Relaxed structures from a DFT study of S on O's site next to interstitial O in SiO2 (P3221)

They can include metastable forms, forms that only their symmetry keeps from distorting, and reference structures, such as a clean host or a free molecule. Many lattices were held, and may come from another functional. Learned potentials proposed many of the starting structures, and made any amorphous part.

A supercell with the defect (48 O, 1 S and 24 Si atoms), relaxed in r2SCAN:
73
Lattice="0 -8.5203 -5.416 0 8.5203 -5.416 9.8384 0 -5.416" pbc="T T T"
O 8.215 0.593 -13.808
O 8.695 3.122 -13.29
O 6.361 -1.19 -13.246
Si 9.685 4.238 -12.665
Si 7.289 -0.021 -12.635
O 9.229 -2.85 -12.509
O 6.326 1.088 -11.978
O 8.805 5.361 -11.937
O 5.673 3.594 -11.569
O 8.295 -0.587 -11.494
O 3.301 -0.511 -11.527
Si 9.032 -1.977 -11.166
Si 3.876 -1.887 -10.921
Si 6.213 2.249 -10.861
Si 8.713 6.533 -10.844
O 7.63 -6.141 -10.197
S 7.895 -3.368 -10.159
O 5.297 -1.621 -10.19
O 2.765 2.512 -10.207
O 7.661 2.538 -10.216
O 2.866 -2.431 -9.801
O 5.214 1.779 -9.682
O 0.296 1.867 -9.695
O 7.746 6.022 -9.661
Si 1.415 -2.289 -9.14
Si 8.673 -6.522 -9.035
Si 3.761 2.027 -9.029
Si 8.639 1.997 -9.049
Si 6.296 6.217 -9.004
O 7.592 -2.298 -8.894
Si 5.975 -2.11 -8.806
O 1.07 -3.809 -8.67
O 5.333 -3.517 -8.365
O 3.261 0.647 -8.363
O 5.833 4.806 -8.367
O 7.999 0.69 -8.349
O 1.515 -1.254 -7.897
O 3.82 3.184 -7.9
O 8.842 3.17 -7.946
O 3.652 -5.445 -7.803
O 5.933 -0.973 -7.677
Si 0.088 -4.259 -7.469
Si 4.585 -4.294 -7.164
Si 2.367 -0.063 -7.218
Si 7.093 0.043 -7.166
Si 4.801 4.279 -7.236
O 3.964 5.539 -6.683
O 1.331 -7.358 -6.582
O 1.353 1.015 -6.576
O 6.169 1.175 -6.508
O 3.68 -3.226 -6.376
O 0.862 -4.826 -6.167
O 8.101 -0.651 -6.105
O 0.798 3.544 -6.149
O 3.303 -0.652 -6.038
O 5.589 3.628 -5.99
Si 1.267 2.173 -5.451
Si 1.31 -6.206 -5.45
Si 3.779 -2.012 -5.313
Si 6.132 2.263 -5.34
O 0.503 -1.663 -4.856
O 2.723 2.464 -4.814
O 0.337 6.809 -4.786
O 5.276 -1.819 -4.747
O 0.242 1.68 -4.295
O 2.846 -2.414 -4.059
O 5.176 1.809 -4.124
Si 1.324 -2.227 -3.57
Si 3.667 1.996 -3.595
O 0.757 -3.625 -3.002
O 3.124 0.587 -3.043
O 1.285 -1.151 -2.36
Si 2.256 0.015 -1.81

A supercell with the defect (48 O, 1 S and 24 Si atoms), relaxed in HSE06:
73
Lattice="0 -8.5203 -5.416 0 8.5203 -5.416 9.8384 0 -5.416" pbc="T T T"
O 8.217 0.601 -13.799
O 6.359 -1.176 -13.258
O 8.709 3.124 -13.29
Si 9.691 4.239 -12.663
Si 7.29 -0.021 -12.637
O 9.236 -2.86 -12.497
O 6.336 1.085 -11.972
O 8.809 5.35 -11.927
O 5.681 3.586 -11.578
O 8.287 -0.603 -11.503
O 3.309 -0.524 -11.543
Si 9.025 -1.986 -11.163
Si 3.872 -1.894 -10.923
Si 6.212 2.246 -10.862
Si 8.708 6.528 -10.845
O 7.617 -6.129 -10.173
S 7.884 -3.367 -10.153
O 5.285 -1.625 -10.184
O 2.749 2.512 -10.187
O 7.648 2.539 -10.202
O 2.851 -2.427 -9.814
O 5.2 1.779 -9.698
O 0.28 1.861 -9.708
O 7.73 6.029 -9.671
Si 1.41 -2.285 -9.14
Si 8.641 2.001 -9.053
Si 8.67 -6.518 -9.03
Si 3.76 2.03 -9.027
Si 6.288 6.225 -9.004
O 7.58 -2.303 -8.905
Si 5.97 -2.101 -8.804
O 1.078 -3.801 -8.66
O 3.269 0.654 -8.354
O 5.838 4.819 -8.357
O 5.33 -3.5 -8.35
O 8.012 0.696 -8.345
O 8.858 3.171 -7.956
O 1.517 -1.243 -7.908
O 3.836 3.186 -7.905
O 3.668 -5.442 -7.811
O 5.943 -0.958 -7.687
Si 0.097 -4.261 -7.467
Si 4.592 -4.295 -7.161
Si 2.373 -0.064 -7.222
Si 7.108 0.044 -7.171
Si 4.81 4.278 -7.234
O 3.969 5.526 -6.673
O 1.346 -7.365 -6.571
O 1.369 1.013 -6.572
O 6.195 1.173 -6.501
O 3.684 -3.245 -6.359
O 0.865 -4.839 -6.171
O 0.808 3.539 -6.16
O 3.302 -0.671 -6.051
O 8.11 -0.662 -6.118
O 5.599 3.621 -5.997
Si 1.269 2.173 -5.456
Si 1.306 -6.213 -5.446
Si 3.771 -2.021 -5.312
Si 6.134 2.26 -5.34
O 0.486 -1.663 -4.849
O 2.712 2.469 -4.804
O 0.323 6.803 -4.777
O 5.26 -1.821 -4.738
O 0.232 1.683 -4.315
O 2.83 -2.411 -4.065
O 5.163 1.802 -4.143
Si 1.315 -2.219 -3.569
Si 3.665 2 -3.598
O 0.751 -3.612 -2.996
O 3.125 0.596 -3.039
O 1.289 -1.141 -2.367
Si 2.264 0.015 -1.812

A supercell with the defect (48 O, 1 S and 24 Si atoms), relaxed in PBEsol:
73
Lattice="0 -8.5203 -5.416 0 8.5203 -5.416 9.8384 0 -5.416" pbc="T T T"
O 8.207 0.563 -13.829
O 8.711 3.087 -13.264
O 6.329 -1.201 -13.24
Si 9.691 4.234 -12.66
Si 7.273 -0.029 -12.638
O 9.175 -2.859 -12.511
O 6.308 1.101 -12
O 8.782 5.364 -11.961
O 8.267 -0.592 -11.474
O 3.283 -0.5 -11.503
O 5.674 3.619 -11.548
Si 9.007 -1.994 -11.149
Si 3.866 -1.889 -10.915
Si 6.219 2.256 -10.862
Si 8.708 6.532 -10.851
O 7.675 -6.116 -10.219
O 5.31 -1.615 -10.212
O 2.79 2.533 -10.223
O 7.686 2.543 -10.237
S 7.908 -3.381 -10.072
O 2.877 -2.447 -9.77
O 0.33 1.828 -9.679
O 5.236 1.769 -9.665
O 7.754 6.006 -9.651
Si 1.405 -2.3 -9.133
Si 8.646 1.982 -9.053
Si 8.693 -6.542 -9.034
Si 3.767 2.019 -9.029
Si 6.287 6.212 -9.015
O 7.61 -2.231 -8.863
Si 5.976 -2.097 -8.811
O 1.055 -3.829 -8.664
O 5.356 -3.528 -8.381
O 3.248 0.621 -8.396
O 7.996 0.661 -8.374
O 5.811 4.79 -8.394
O 1.477 -1.262 -7.88
O 8.822 3.144 -7.924
O 3.81 3.155 -7.867
O 3.65 -5.451 -7.797
O 5.888 -0.959 -7.668
Si 0.063 -4.267 -7.455
Si 4.588 -4.287 -7.169
Si 2.347 -0.058 -7.227
Si 7.08 0.045 -7.174
Si 4.791 4.28 -7.233
O 3.932 5.542 -6.695
O 1.33 -7.33 -6.616
O 1.332 1.043 -6.605
O 6.17 1.211 -6.531
O 3.661 -3.206 -6.408
O 0.84 -4.804 -6.131
O 8.088 -0.639 -6.094
O 0.809 3.579 -6.113
O 3.288 -0.623 -6.029
O 5.61 3.673 -5.973
Si 1.32 -6.201 -5.45
Si 1.279 2.184 -5.448
Si 3.777 -1.999 -5.327
Si 6.157 2.289 -5.343
O 0.509 -1.662 -4.872
O 5.289 -1.803 -4.779
O 2.754 2.461 -4.831
O 0.346 6.808 -4.805
O 0.268 1.667 -4.279
O 2.862 -2.42 -4.055
O 5.216 1.814 -4.111
Si 1.328 -2.232 -3.577
Si 3.69 1.988 -3.598
O 3.155 0.563 -3.054
O 0.774 -3.645 -3.009
O 1.272 -1.15 -2.361
Si 2.257 0.018 -1.817

A supercell with the defect (48 O, 1 S and 24 Si atoms), relaxed in RPBE:
73
Lattice="0 -8.5203 -5.416 0 8.5203 -5.416 9.8384 0 -5.416" pbc="T T T"
O 8.205 0.539 -13.84
O 8.708 3.068 -13.252
O 6.305 -1.205 -13.228
Si 9.689 4.227 -12.654
Si 7.256 -0.025 -12.638
O 9.154 -2.845 -12.521
O 6.286 1.121 -12.019
O 8.766 5.356 -11.958
O 8.253 -0.569 -11.459
O 3.268 -0.484 -11.484
O 5.693 3.654 -11.538
Si 9 -1.978 -11.151
Si 3.863 -1.882 -10.911
Si 6.228 2.272 -10.866
Si 8.706 6.533 -10.847
O 7.709 2.545 -10.255
O 7.695 -6.126 -10.236
O 5.315 -1.595 -10.219
O 2.799 2.545 -10.239
S 7.904 -3.375 -10.085
O 2.886 -2.463 -9.759
O 0.349 1.804 -9.664
O 5.25 1.782 -9.658
O 7.758 5.999 -9.64
Si 1.406 -2.304 -9.131
Si 8.655 1.979 -9.054
Si 8.7 -6.559 -9.033
Si 3.768 2.023 -9.034
Si 6.283 6.204 -9.009
O 7.62 -2.225 -8.856
Si 5.981 -2.096 -8.816
O 1.048 -3.838 -8.661
O 5.364 -3.54 -8.403
O 3.251 0.613 -8.412
O 8.009 0.642 -8.389
O 5.814 4.772 -8.388
O 1.471 -1.261 -7.875
O 8.795 3.144 -7.911
O 3.786 3.154 -7.857
O 3.667 -5.47 -7.789
O 5.881 -0.964 -7.66
Si 0.044 -4.262 -7.449
Si 4.596 -4.283 -7.176
Si 2.346 -0.05 -7.231
Si 7.082 0.047 -7.179
Si 4.78 4.278 -7.224
O 3.917 5.551 -6.701
O 1.31 -7.32 -6.633
O 1.325 1.057 -6.616
O 6.167 1.229 -6.56
O 3.651 -3.196 -6.432
O 0.821 -4.792 -6.113
O 8.09 -0.625 -6.083
O 0.825 3.599 -6.099
O 3.29 -0.605 -6.021
O 5.593 3.678 -5.948
Si 1.317 -6.199 -5.45
Si 1.295 2.192 -5.444
Si 3.774 -1.997 -5.332
Si 6.165 2.285 -5.345
O 0.509 -1.65 -4.876
O 5.292 -1.804 -4.783
O 2.784 2.462 -4.839
O 0.355 6.814 -4.813
O 0.293 1.67 -4.261
O 2.862 -2.437 -4.058
O 5.242 1.777 -4.105
Si 1.324 -2.239 -3.578
Si 3.71 1.97 -3.597
O 3.16 0.541 -3.058
O 0.772 -3.661 -3.016
O 1.258 -1.159 -2.354
Si 2.246 0.017 -1.817
